Relaxed point defects in MoSe2 (R3m)

Each is one defect in a periodic cell, named by the atoms that it adds and removes. Nearby atoms may have rearranged, and its site needn't be the most stable one. Unless it was free, the lattice is the bulk crystal's, which may come from another functional.

Ta in place of one Mo atom (Mo31Se64Ta, charge -1), relaxed in r2SCAN+rVV10:
96
Lattice="-13.2329 0 0 -6.6165 -11.46 0 -6.6165 -3.82 13.0662" pbc="T T T"
Ta -6.616 -11.459 0.001
Mo -14.886 -8.593 0.001
Mo -11.58 -8.593 0.001
Mo -8.278 -8.577 0.001
Mo -4.956 -8.578 0.002
Mo -13.233 -5.731 0.001
Mo -9.918 -5.725 0
Mo -6.617 -5.725 0
Mo -3.315 -5.725 0.001
Mo -11.569 -2.878 0.001
Mo -8.269 -2.866 0
Mo -4.966 -2.866 0
Mo -1.665 -2.879 0.001
Mo -9.908 0 0.001
Mo -6.617 -0.007 0
Mo -3.327 0 0.001
Se -13.233 -9.551 1.656
Se -16.541 -9.549 1.655
Se -9.925 -9.549 1.655
Se -6.617 -9.519 1.677
Se -14.889 -6.683 1.657
Se -11.578 -6.683 1.657
Se -8.272 -6.679 1.661
Se -4.962 -6.679 1.66
Se -13.233 -3.819 1.655
Se -9.921 -3.823 1.661
Se -6.617 -3.819 1.659
Se -3.312 -3.822 1.66
Se -11.553 -0.969 1.676
Se -8.266 -0.956 1.66
Se -4.967 -0.956 1.66
Se -1.68 -0.968 1.675
Se -19.849 -11.46 4.872
Se -16.54 -11.46 4.874
Se -13.232 -11.459 4.873
Se -9.925 -11.46 4.874
Se -18.194 -8.595 4.874
Se -14.887 -8.595 4.872
Se -11.578 -8.595 4.872
Se -8.271 -8.595 4.873
Se -16.541 -5.731 4.873
Se -13.233 -5.73 4.872
Se -9.925 -5.73 4.873
Se -6.616 -5.73 4.874
Se -14.886 -2.866 4.874
Se -11.579 -2.866 4.874
Se -8.27 -2.865 4.875
Se -4.962 -2.865 4.875
Mo -18.195 -10.505 6.532
Mo -14.887 -10.504 6.531
Mo -11.579 -10.504 6.531
Mo -8.271 -10.505 6.532
Mo -16.541 -7.64 6.531
Mo -13.233 -7.64 6.53
Mo -9.925 -7.64 6.531
Mo -6.617 -7.64 6.532
Mo -14.887 -4.775 6.531
Mo -11.58 -4.775 6.531
Mo -8.271 -4.775 6.532
Mo -4.962 -4.775 6.532
Mo -13.233 -1.91 6.532
Mo -9.925 -1.91 6.532
Mo -6.617 -1.909 6.532
Mo -3.309 -1.91 6.532
Se -19.849 -11.46 8.192
Se -16.541 -11.46 8.193
Se -13.233 -11.459 8.191
Se -9.925 -11.46 8.192
Se -18.195 -8.595 8.193
Se -14.887 -8.595 8.191
Se -11.579 -8.595 8.191
Se -8.271 -8.595 8.192
Se -16.54 -5.731 8.191
Se -13.233 -5.731 8.191
Se -9.926 -5.731 8.191
Se -6.616 -5.729 8.194
Se -14.887 -2.865 8.192
Se -11.579 -2.866 8.192
Se -8.27 -2.865 8.193
Se -4.963 -2.865 8.193
Se -23.157 -13.369 11.415
Se -19.849 -13.371 11.413
Se -16.541 -13.369 11.415
Se -13.233 -13.341 11.394
Se -21.504 -10.503 11.413
Se -18.194 -10.503 11.413
Se -14.888 -10.499 11.408
Se -11.578 -10.5 11.41
Se -19.849 -7.639 11.415
Se -16.537 -7.642 11.408
Se -13.233 -7.639 11.409
Se -9.927 -7.642 11.409
Se -18.17 -4.789 11.394
Se -14.882 -4.776 11.409
Se -11.583 -4.776 11.409
Se -8.295 -4.788 11.396

Ta in place of one Mo atom (Mo31Se64Ta, atomic moments summing to 0.9 μB), relaxed in r2SCAN+rVV10:
96
Lattice="-13.2329 0 0 -6.6165 -11.46 0 -6.6165 -3.82 13.0662" pbc="T T T"
Ta -6.617 -11.457 -0.001
Mo -14.892 -8.596 0
Mo -11.576 -8.595 0
Mo -8.276 -8.573 0
Mo -4.958 -8.573 0
Mo -13.234 -5.725 0
Mo -9.922 -5.726 -0.001
Mo -6.618 -5.723 0
Mo -3.312 -5.726 -0.001
Mo -11.567 -2.877 -0.001
Mo -8.269 -2.865 -0.001
Mo -4.967 -2.865 -0.001
Mo -1.666 -2.878 -0.001
Mo -9.908 -0.004 -0.001
Mo -6.617 -0.003 -0.001
Mo -3.326 -0.003 0
Se -16.542 -9.551 1.652
Se -13.233 -9.549 1.653
Se -9.923 -9.55 1.652
Se -6.616 -9.517 1.67
Se -14.886 -6.684 1.653
Se -11.579 -6.684 1.653
Se -8.272 -6.675 1.658
Se -4.96 -6.675 1.656
Se -13.232 -3.818 1.652
Se -9.92 -3.824 1.657
Se -6.616 -3.818 1.656
Se -3.312 -3.823 1.655
Se -11.551 -0.971 1.671
Se -8.263 -0.956 1.655
Se -4.968 -0.955 1.655
Se -1.679 -0.97 1.671
Se -19.85 -11.46 4.874
Se -16.541 -11.46 4.875
Se -13.233 -11.459 4.875
Se -9.925 -11.46 4.875
Se -18.196 -8.594 4.875
Se -14.888 -8.594 4.874
Se -11.578 -8.594 4.874
Se -8.271 -8.594 4.876
Se -16.541 -5.729 4.875
Se -13.233 -5.729 4.874
Se -9.925 -5.729 4.876
Se -6.617 -5.729 4.877
Se -14.887 -2.864 4.876
Se -11.579 -2.864 4.876
Se -8.271 -2.865 4.877
Se -4.962 -2.864 4.877
Mo -18.196 -10.505 6.532
Mo -14.888 -10.504 6.531
Mo -11.579 -10.504 6.532
Mo -8.271 -10.505 6.532
Mo -16.541 -7.64 6.532
Mo -13.233 -7.64 6.531
Mo -9.925 -7.64 6.532
Mo -6.617 -7.64 6.533
Mo -14.887 -4.775 6.532
Mo -11.58 -4.775 6.532
Mo -8.271 -4.775 6.534
Mo -4.962 -4.775 6.534
Mo -13.233 -1.91 6.533
Mo -9.925 -1.91 6.533
Mo -6.617 -1.909 6.533
Mo -3.309 -1.91 6.533
Se -19.849 -11.461 8.191
Se -16.54 -11.46 8.191
Se -13.232 -11.459 8.19
Se -9.924 -11.46 8.192
Se -18.194 -8.595 8.192
Se -14.886 -8.595 8.19
Se -11.579 -8.595 8.19
Se -8.27 -8.596 8.192
Se -16.54 -5.731 8.191
Se -13.233 -5.732 8.19
Se -9.925 -5.731 8.191
Se -6.616 -5.73 8.194
Se -14.887 -2.866 8.192
Se -11.578 -2.866 8.192
Se -8.269 -2.866 8.193
Se -4.962 -2.866 8.193
Se -23.159 -13.368 11.416
Se -19.849 -13.367 11.415
Se -16.54 -13.368 11.416
Se -13.233 -13.335 11.398
Se -21.503 -10.504 11.415
Se -18.195 -10.504 11.414
Se -14.888 -10.495 11.41
Se -11.577 -10.495 11.412
Se -19.849 -7.639 11.415
Se -16.536 -7.643 11.41
Se -13.233 -7.638 11.41
Se -9.928 -7.643 11.412
Se -18.169 -4.789 11.395
Se -14.88 -4.775 11.411
Se -11.584 -4.774 11.412
Se -8.295 -4.788 11.396

N in place of one Se atom (Mo32NSe63, charge -1), loosely relaxed in r2SCAN+rVV10:
96
Lattice="-13.2329 0 0 -6.6165 -11.46 0 -6.6165 -3.82 13.0662" pbc="T T T"
Mo -11.579 -8.592 -0.001
Mo -8.269 -8.593 -0.001
Mo -9.921 -5.725 0.005
Mo -6.617 -5.728 0
Mo -3.312 -5.725 0.006
Mo -11.58 -2.86 -0.001
Mo -8.272 -2.862 0
Mo -4.963 -2.863 0.001
Mo -1.655 -2.861 0
Mo -6.617 -0.002 0.006
Mo -3.307 0.001 0
Se -6.616 -9.556 1.659
Se -16.543 -9.549 1.657
Se -13.233 -9.548 1.66
Se -9.924 -9.549 1.658
Se -14.887 -6.683 1.66
Se -11.578 -6.682 1.66
Se -8.268 -6.686 1.664
Se -4.964 -6.686 1.662
Se -13.233 -3.817 1.658
Se -9.926 -3.814 1.663
Se -6.618 -3.818 1.661
Se -3.307 -3.814 1.663
Se -8.274 -0.952 1.663
Se -4.959 -0.954 1.664
Se -11.586 -0.947 1.66
Se -1.646 -0.948 1.66
Se -13.231 -11.464 4.866
Se -9.847 -11.45 4.898
Se -16.616 -11.448 4.896
Se -18.222 -8.667 4.896
Se -8.24 -8.671 4.898
Se -14.894 -8.6 4.87
Se -11.57 -8.6 4.87
Se -16.544 -5.727 4.866
Se -13.232 -5.721 4.87
Se -9.922 -5.73 4.869
Se -6.616 -5.745 4.877
Se -8.282 -2.858 4.877
Se -4.951 -2.859 4.878
Se -14.837 -2.801 4.899
Se -11.63 -2.8 4.9
N -19.85 -11.457 5.626
Mo -23.146 -13.364 6.542
Mo -16.553 -13.362 6.541
Mo -14.885 -10.496 6.531
Mo -11.58 -10.497 6.532
Mo -19.848 -7.655 6.54
Mo -16.532 -7.643 6.531
Mo -13.233 -7.64 6.528
Mo -9.931 -7.647 6.532
Mo -14.881 -4.778 6.532
Mo -11.587 -4.776 6.531
Mo -8.271 -4.775 6.527
Mo -4.963 -4.775 6.528
Mo -6.617 -1.91 6.529
Mo -19.85 -13.221 6.599
Mo -21.37 -10.582 6.594
Mo -18.329 -10.581 6.593
Se -13.233 -11.465 8.191
Se -9.913 -11.451 8.194
Se -16.552 -11.45 8.193
Se -18.192 -8.609 8.193
Se -14.887 -8.594 8.188
Se -11.578 -8.595 8.188
Se -8.272 -8.61 8.194
Se -16.545 -5.728 8.19
Se -13.233 -5.729 8.187
Se -9.923 -5.73 8.185
Se -6.617 -5.733 8.189
Se -14.875 -2.862 8.196
Se -11.59 -2.861 8.195
Se -8.273 -2.866 8.189
Se -4.96 -2.864 8.189
Se -19.848 -11.461 8.444
Se -23.158 -13.368 11.406
Se -19.85 -13.375 11.414
Se -16.541 -13.369 11.407
Se -13.233 -13.366 11.402
Se -21.51 -10.499 11.414
Se -18.189 -10.499 11.413
Se -14.887 -10.502 11.409
Se -11.578 -10.5 11.408
Se -19.85 -7.637 11.406
Se -16.541 -7.639 11.41
Se -13.233 -7.638 11.408
Se -9.926 -7.639 11.41
Se -18.193 -4.774 11.402
Se -14.885 -4.773 11.408
Se -11.58 -4.774 11.41
Se -8.273 -4.774 11.403
Mo -21.505 -12.413 13.065
Mo -11.581 -12.413 13.064
Mo -19.85 -9.547 13.065
Mo -16.543 -3.819 13.065
Mo -6.617 -3.817 13.055

N in place of one Se atom (Mo32NSe63, charge +1), relaxed in r2SCAN+rVV10:
96
Lattice="-13.2329 0 0 -6.6165 -11.46 0 -6.6165 -3.82 13.0662" pbc="T T T"
Mo -16.544 -11.459 0.017
Mo -13.233 -11.46 0.026
Mo -9.922 -11.459 0.016
Mo -6.616 -11.458 0.006
Mo -18.197 -8.594 0.017
Mo -14.889 -8.593 0.016
Mo -11.579 -8.593 0.015
Mo -8.27 -8.596 0.016
Mo -16.543 -5.727 0.027
Mo -13.233 -5.728 0.016
Mo -9.922 -5.727 0.025
Mo -6.616 -5.73 0.023
Mo -14.886 -2.862 0.016
Mo -11.581 -2.862 0.016
Mo -8.273 -2.862 0.023
Mo -4.962 -2.863 0.024
Se -9.924 -9.55 1.671
Se -6.616 -9.557 1.671
Se -16.542 -9.55 1.672
Se -13.233 -9.547 1.676
Se -14.884 -6.685 1.676
Se -11.577 -6.683 1.674
Se -8.27 -6.691 1.678
Se -4.96 -6.69 1.679
Se -13.233 -3.819 1.671
Se -9.93 -3.815 1.678
Se -6.616 -3.82 1.677
Se -3.302 -3.816 1.679
Se -11.586 -0.95 1.673
Se -8.275 -0.95 1.678
Se -4.956 -0.952 1.678
Se -1.644 -0.95 1.672
Se -16.619 -11.456 4.885
Se -13.232 -11.465 4.862
Se -9.846 -11.457 4.889
Se -18.23 -8.668 4.885
Se -8.237 -8.668 4.89
Se -14.894 -8.599 4.853
Se -11.568 -8.599 4.857
Se -16.544 -5.729 4.862
Se -13.23 -5.721 4.855
Se -9.92 -5.728 4.859
Se -6.618 -5.739 4.857
Se -8.276 -2.864 4.857
Se -4.957 -2.864 4.856
Se -14.844 -2.798 4.889
Se -11.622 -2.799 4.889
N -19.851 -11.461 5.673
Mo -14.901 -10.509 6.506
Mo -11.567 -10.508 6.511
Mo -16.551 -7.651 6.507
Mo -13.234 -7.642 6.507
Mo -9.918 -7.647 6.512
Mo -6.616 -7.642 6.521
Mo -14.883 -4.764 6.508
Mo -11.581 -4.766 6.509
Mo -8.269 -4.774 6.51
Mo -4.967 -4.774 6.509
Mo -9.925 -1.91 6.522
Mo -6.617 -1.916 6.509
Mo -3.31 -1.912 6.523
Mo -19.851 -13.23 6.583
Mo -21.381 -10.578 6.581
Mo -18.321 -10.578 6.578
Se -16.543 -11.459 8.177
Se -13.234 -11.465 8.157
Se -9.922 -11.46 8.179
Se -18.195 -8.601 8.177
Se -14.888 -8.598 8.16
Se -11.576 -8.596 8.165
Se -8.27 -8.598 8.178
Se -16.544 -5.731 8.157
Se -13.231 -5.729 8.163
Se -9.923 -5.729 8.163
Se -6.617 -5.726 8.177
Se -14.884 -2.867 8.179
Se -11.576 -2.866 8.178
Se -8.266 -2.869 8.178
Se -4.968 -2.869 8.178
Se -19.849 -11.464 8.443
Se -23.159 -13.369 11.423
Se -19.85 -13.377 11.433
Se -16.541 -13.369 11.422
Se -13.233 -13.365 11.42
Se -21.513 -10.498 11.432
Se -18.186 -10.498 11.432
Se -14.886 -10.502 11.428
Se -11.578 -10.5 11.429
Se -19.85 -7.638 11.422
Se -16.54 -7.638 11.428
Se -13.234 -7.638 11.431
Se -9.927 -7.64 11.429
Se -18.193 -4.775 11.42
Se -14.886 -4.773 11.429
Se -11.58 -4.775 11.43
Se -8.272 -4.774 11.419

N in place of one Se atom (Mo32NSe63, atomic moments summing to 0.8 μB), relaxed in r2SCAN+rVV10:
96
Lattice="-13.2329 0 0 -6.6165 -11.46 0 -6.6165 -3.82 13.0662" pbc="T T T"
Mo -9.921 -5.726 0.005
Mo -6.617 -5.729 0.001
Mo -3.312 -5.726 0.006
Mo -8.271 -2.863 0.001
Mo -4.963 -2.863 0.002
Mo -6.616 -0.002 0.006
Mo -3.306 0 -0.001
Se -6.616 -9.556 1.657
Se -16.543 -9.55 1.656
Se -13.233 -9.548 1.659
Se -9.924 -9.55 1.656
Se -14.886 -6.684 1.659
Se -11.578 -6.683 1.658
Se -8.269 -6.687 1.662
Se -4.963 -6.687 1.661
Se -13.233 -3.818 1.656
Se -9.927 -3.815 1.661
Se -6.617 -3.819 1.66
Se -3.305 -3.814 1.662
Se -11.585 -0.95 1.657
Se -8.273 -0.953 1.661
Se -4.958 -0.953 1.662
Se -1.646 -0.949 1.658
Se -16.615 -11.454 4.897
Se -13.232 -11.465 4.873
Se -9.85 -11.455 4.9
Se -18.225 -8.66 4.898
Se -8.239 -8.662 4.901
Se -14.895 -8.601 4.871
Se -11.568 -8.6 4.871
Se -16.543 -5.728 4.873
Se -13.231 -5.721 4.871
Se -9.92 -5.729 4.872
Se -6.616 -5.74 4.874
Se -8.279 -2.862 4.873
Se -4.953 -2.861 4.876
Se -14.844 -2.806 4.901
Se -11.623 -2.806 4.901
N -19.851 -11.458 5.663
Mo -23.152 -13.368 6.54
Mo -16.548 -13.367 6.539
Mo -14.895 -10.505 6.529
Mo -11.572 -10.504 6.53
Mo -19.849 -7.647 6.54
Mo -16.544 -7.647 6.529
Mo -13.234 -7.642 6.526
Mo -9.923 -7.646 6.531
Mo -14.882 -4.771 6.531
Mo -11.583 -4.771 6.53
Mo -8.269 -4.774 6.528
Mo -4.966 -4.774 6.528
Mo -6.618 -1.914 6.527
Mo -19.85 -13.234 6.596
Mo -21.381 -10.575 6.593
Mo -18.319 -10.575 6.591
Se -16.55 -11.457 8.192
Se -13.233 -11.465 8.181
Se -9.916 -11.456 8.193
Se -18.196 -8.606 8.194
Se -14.888 -8.597 8.183
Se -11.576 -8.597 8.184
Se -8.27 -8.603 8.193
Se -16.544 -5.729 8.182
Se -13.232 -5.729 8.185
Se -9.922 -5.729 8.184
Se -6.618 -5.729 8.192
Se -14.88 -2.863 8.195
Se -11.584 -2.863 8.193
Se -8.27 -2.867 8.191
Se -4.963 -2.866 8.191
Se -19.848 -11.463 8.442
Se -23.159 -13.369 11.406
Se -19.85 -13.376 11.415
Se -16.54 -13.37 11.406
Se -13.233 -13.366 11.402
Se -21.51 -10.5 11.415
Se -18.188 -10.5 11.414
Se -14.887 -10.503 11.409
Se -11.578 -10.502 11.409
Se -19.85 -7.638 11.406
Se -16.54 -7.639 11.409
Se -13.233 -7.639 11.409
Se -9.926 -7.639 11.41
Se -18.193 -4.775 11.402
Se -14.885 -4.774 11.409
Se -11.58 -4.774 11.41
Se -8.272 -4.774 11.402
Mo -21.505 -12.414 13.065
Mo -18.195 -12.414 13.064
Mo -14.886 -12.415 13.065
Mo -11.581 -12.414 13.065
Mo -19.85 -9.548 13.064
Mo -18.196 -6.682 13.064
Mo -8.271 -6.681 13.065
Mo -16.543 -3.82 13.065
Mo -6.616 -3.818 13.055

Hf in place of one Mo atom (HfMo15Se32, charge +2, atomic moments summing to 1.7 μB), relaxed in r2SCAN+rVV10:
48
Lattice="6.6165 -3.82 -6.5331 0 7.64 -6.5331 6.6165 3.82 6.5331" pbc="T T T"
Se 6.619 -1.794 -8.201
Se 6.619 3.817 -8.192
Se 1.747 6.638 -8.22
Se 11.493 6.639 -8.219
Mo 4.955 -0.859 -6.525
Mo 8.287 -0.861 -6.526
Mo 3.308 1.913 -6.53
Mo 6.62 1.912 -6.529
Mo 1.717 4.719 -6.546
Mo 11.523 4.718 -6.547
Mo 4.961 4.779 -6.544
Mo 8.279 4.779 -6.544
Mo 3.405 7.605 -6.541
Mo 9.833 7.603 -6.542
Se 6.62 -1.81 -4.87
Se 8.286 1.006 -4.851
Se 3.333 3.808 -4.86
Se 6.62 3.833 -4.885
Se 9.907 3.808 -4.86
Se 1.744 6.641 -4.872
Se 11.495 6.641 -4.873
Se 5.004 6.675 -4.861
Se 8.236 6.674 -4.86
Se 4.955 1.007 -4.85
Se 5.005 -0.963 -1.686
Se 8.234 -0.964 -1.687
Se 6.62 1.921 -1.655
Se 1.666 4.818 -1.669
Se 4.969 4.767 -1.653
Se 8.27 4.767 -1.653
Se 11.573 4.819 -1.67
Se 3.288 7.613 -1.685
Se 6.62 7.639 -1.657
Se 9.95 7.612 -1.684
Se 3.296 1.912 -1.641
Se 9.943 1.912 -1.64
Mo 6.621 0.011 -0.004
Mo 4.955 2.855 0.008
Mo 8.285 2.855 0.008
Mo 3.318 5.734 0.002
Mo 6.62 5.734 0.001
Se 3.297 1.903 1.645
Se 9.945 1.902 1.644
Se 6.62 7.657 1.638
Se 6.62 1.914 1.664
Se 4.972 4.774 1.664
Se 8.268 4.774 1.664
Hf 6.621 3.811 6.515

Hf in place of one Mo atom (HfMo15Se32, charge +1, atomic moments summing to 2.6 μB), relaxed in r2SCAN+rVV10:
48
Lattice="6.6165 -3.82 -6.5331 0 7.64 -6.5331 6.6165 3.82 6.5331" pbc="T T T"
Se 6.62 -1.803 -8.213
Se 6.619 3.82 -8.195
Se 1.739 6.641 -8.22
Se 11.501 6.642 -8.22
Mo 4.948 -0.868 -6.532
Mo 8.293 -0.868 -6.532
Mo 3.309 1.915 -6.534
Mo 6.62 1.913 -6.535
Mo 1.721 4.721 -6.54
Mo 11.519 4.721 -6.541
Mo 4.968 4.779 -6.539
Mo 8.272 4.779 -6.539
Mo 3.391 7.608 -6.538
Mo 9.85 7.608 -6.539
Se 6.62 -1.81 -4.86
Se 4.957 0.997 -4.857
Se 8.284 0.998 -4.857
Se 3.336 3.803 -4.858
Se 6.62 3.824 -4.88
Se 9.904 3.803 -4.859
Se 1.739 6.639 -4.861
Se 11.501 6.639 -4.861
Se 4.999 6.676 -4.858
Se 8.242 6.676 -4.858
Se 4.998 -0.962 -1.681
Se 8.241 -0.962 -1.681
Se 6.62 1.913 -1.662
Se 1.665 4.813 -1.674
Se 4.97 4.771 -1.659
Se 8.269 4.771 -1.659
Se 11.573 4.813 -1.674
Se 3.286 7.619 -1.682
Se 9.953 7.619 -1.682
Se 3.304 1.913 -1.642
Se 9.934 1.914 -1.643
Se 6.62 7.644 -1.649
Hf 0.004 0.004 -0.01
Mo 6.62 0.003 -0.001
Mo 4.97 2.864 0.002
Mo 8.271 2.864 0.002
Mo 3.316 5.735 -0.002
Mo 6.62 5.731 -0.001
Se 3.304 1.909 1.641
Se 9.936 1.908 1.641
Se 6.62 7.653 1.637
Se 6.62 1.911 1.666
Se 4.971 4.774 1.663
Se 8.269 4.773 1.663

Hf in place of one Mo atom (HfMo31Se64, atomic moments summing to 1.7 μB), relaxed in r2SCAN+rVV10:
96
Lattice="-13.2329 0 0 -6.6165 -11.46 0 -6.6165 -3.82 13.0662" pbc="T T T"
Mo -14.885 -8.597 -0.001
Mo -11.583 -8.597 -0.001
Mo -8.281 -8.501 -0.001
Mo -4.951 -8.498 -0.001
Mo -13.233 -5.721 -0.001
Mo -9.919 -5.726 -0.001
Mo -6.615 -5.718 -0.001
Mo -3.317 -5.725 -0.001
Mo -14.891 -2.894 -0.001
Mo -8.261 -2.864 -0.001
Mo -4.973 -2.862 -0.001
Se -16.552 -9.552 1.638
Se -9.913 -9.553 1.636
Se -13.233 -9.545 1.664
Se -6.615 -9.459 1.674
Se -14.887 -6.684 1.655
Se -11.58 -6.686 1.656
Se -8.276 -6.643 1.677
Se -4.957 -6.642 1.679
Se -13.232 -3.822 1.661
Se -9.919 -3.825 1.657
Se -6.616 -3.816 1.662
Se -3.313 -3.823 1.656
Se -11.502 -0.99 1.69
Se -8.24 -0.963 1.667
Se -4.992 -0.963 1.67
Se -1.727 -0.988 1.693
Se -19.849 -11.46 4.874
Se -16.54 -11.46 4.876
Se -13.232 -11.459 4.876
Se -9.925 -11.46 4.876
Se -18.195 -8.594 4.875
Se -14.888 -8.595 4.873
Se -11.577 -8.595 4.873
Se -8.271 -8.594 4.876
Se -16.541 -5.729 4.875
Se -13.233 -5.729 4.873
Se -9.925 -5.729 4.876
Se -6.616 -5.729 4.878
Se -14.887 -2.864 4.877
Se -11.579 -2.864 4.877
Se -8.271 -2.865 4.878
Se -4.962 -2.865 4.877
Mo -19.85 -13.369 6.534
Mo -13.233 -13.369 6.534
Mo -18.195 -10.504 6.532
Mo -14.887 -10.503 6.531
Mo -11.579 -10.503 6.532
Mo -8.271 -10.504 6.532
Mo -16.541 -7.639 6.531
Mo -13.233 -7.64 6.529
Mo -9.925 -7.639 6.532
Mo -6.617 -7.639 6.534
Mo -14.887 -4.774 6.531
Mo -11.58 -4.774 6.532
Mo -8.272 -4.775 6.535
Mo -4.962 -4.775 6.534
Mo -9.925 -1.91 6.534
Mo -3.309 -1.909 6.534
Se -19.849 -11.459 8.191
Se -16.54 -11.46 8.192
Se -13.233 -11.457 8.189
Se -9.925 -11.46 8.193
Se -18.194 -8.595 8.192
Se -14.886 -8.594 8.189
Se -11.58 -8.594 8.19
Se -8.271 -8.595 8.192
Se -16.538 -5.731 8.19
Se -13.233 -5.732 8.189
Se -9.927 -5.731 8.191
Se -6.616 -5.73 8.195
Se -14.888 -2.866 8.193
Se -11.578 -2.866 8.193
Se -8.269 -2.865 8.194
Se -4.963 -2.865 8.194
Se -23.167 -13.37 11.429
Se -19.849 -13.364 11.402
Se -16.53 -13.371 11.43
Se -13.231 -13.28 11.394
Se -21.503 -10.505 11.412
Se -18.197 -10.507 11.411
Se -14.891 -10.464 11.39
Se -11.574 -10.463 11.388
Se -19.848 -7.644 11.404
Se -16.535 -7.646 11.408
Se -13.232 -7.637 11.403
Se -9.929 -7.644 11.409
Se -18.121 -4.808 11.374
Se -14.857 -4.783 11.398
Se -11.607 -4.783 11.395
Se -8.342 -4.807 11.373
Mo -19.849 -15.27 13.065
Mo -18.19 -6.715 13.065
Mo -16.485 -3.858 13.064
Mo -9.983 -3.864 13.065
Hf -19.85 -3.839 13.064

Hf in place of one Mo atom (HfMo31Se64, charge -2), relaxed in r2SCAN+rVV10:
96
Lattice="-13.2329 0 0 -6.6165 -11.46 0 -6.6165 -3.82 13.0662" pbc="T T T"
Hf -6.616 -11.457 0.003
Mo -14.887 -8.591 0.002
Mo -11.58 -8.591 0.001
Mo -8.281 -8.55 0.002
Mo -4.953 -8.551 0.003
Mo -13.233 -5.728 0.001
Mo -9.911 -5.718 0
Mo -6.617 -5.716 0
Mo -3.322 -5.719 0
Mo -11.549 -2.892 0.002
Mo -8.262 -2.868 0
Mo -4.972 -2.867 0
Mo -1.685 -2.891 0.002
Mo -9.885 -0.009 0.002
Mo -6.617 -0.013 0
Mo -3.349 -0.009 0.002
Se -16.546 -9.551 1.648
Se -9.92 -9.551 1.647
Se -13.233 -3.812 1.647
Se -13.233 -9.551 1.654
Se -6.617 -9.473 1.698
Se -14.89 -6.681 1.654
Se -11.576 -6.681 1.654
Se -8.272 -6.666 1.665
Se -4.961 -6.666 1.663
Se -9.912 -3.826 1.665
Se -6.616 -3.817 1.661
Se -3.321 -3.826 1.663
Se -11.516 -0.99 1.699
Se -8.256 -0.959 1.664
Se -4.976 -0.958 1.663
Se -1.716 -0.988 1.697
Se -19.849 -11.46 4.868
Se -16.54 -11.46 4.871
Se -13.232 -11.459 4.871
Se -9.925 -11.46 4.871
Se -18.194 -8.594 4.871
Se -14.887 -8.595 4.869
Se -11.578 -8.595 4.869
Se -8.271 -8.595 4.871
Se -16.54 -5.73 4.871
Se -13.233 -5.73 4.869
Se -9.925 -5.731 4.871
Se -6.616 -5.729 4.874
Se -14.886 -2.866 4.871
Se -11.579 -2.866 4.871
Se -8.27 -2.865 4.874
Se -4.962 -2.865 4.874
Mo -13.233 -13.368 6.532
Mo -18.195 -10.504 6.53
Mo -14.887 -10.503 6.529
Mo -11.579 -10.503 6.53
Mo -8.271 -10.505 6.53
Mo -16.54 -7.64 6.53
Mo -13.233 -7.64 6.528
Mo -9.926 -7.64 6.53
Mo -6.617 -7.64 6.531
Mo -14.887 -4.775 6.53
Mo -11.58 -4.775 6.53
Mo -8.272 -4.775 6.533
Mo -4.962 -4.775 6.532
Mo -13.233 -1.91 6.53
Mo -9.925 -1.909 6.531
Mo -3.309 -1.91 6.531
Se -19.849 -11.46 8.191
Se -16.54 -11.46 8.193
Se -13.233 -11.457 8.19
Se -9.925 -11.46 8.193
Se -18.195 -8.594 8.192
Se -14.886 -8.594 8.19
Se -11.58 -8.594 8.19
Se -8.271 -8.594 8.193
Se -16.539 -5.731 8.191
Se -13.233 -5.731 8.19
Se -9.927 -5.731 8.191
Se -6.616 -5.729 8.196
Se -14.887 -2.866 8.193
Se -11.578 -2.865 8.193
Se -8.27 -2.865 8.196
Se -4.963 -2.865 8.195
Se -23.162 -13.371 11.425
Se -19.849 -13.37 11.416
Se -16.536 -13.371 11.424
Se -13.233 -13.297 11.376
Se -21.506 -10.501 11.416
Se -18.193 -10.501 11.416
Se -14.888 -10.488 11.405
Se -11.577 -10.488 11.406
Se -19.849 -7.632 11.424
Se -16.529 -7.645 11.404
Se -13.233 -7.637 11.407
Se -9.936 -7.646 11.406
Se -18.134 -4.808 11.374
Se -14.874 -4.778 11.406
Se -11.592 -4.778 11.406
Se -8.329 -4.807 11.375
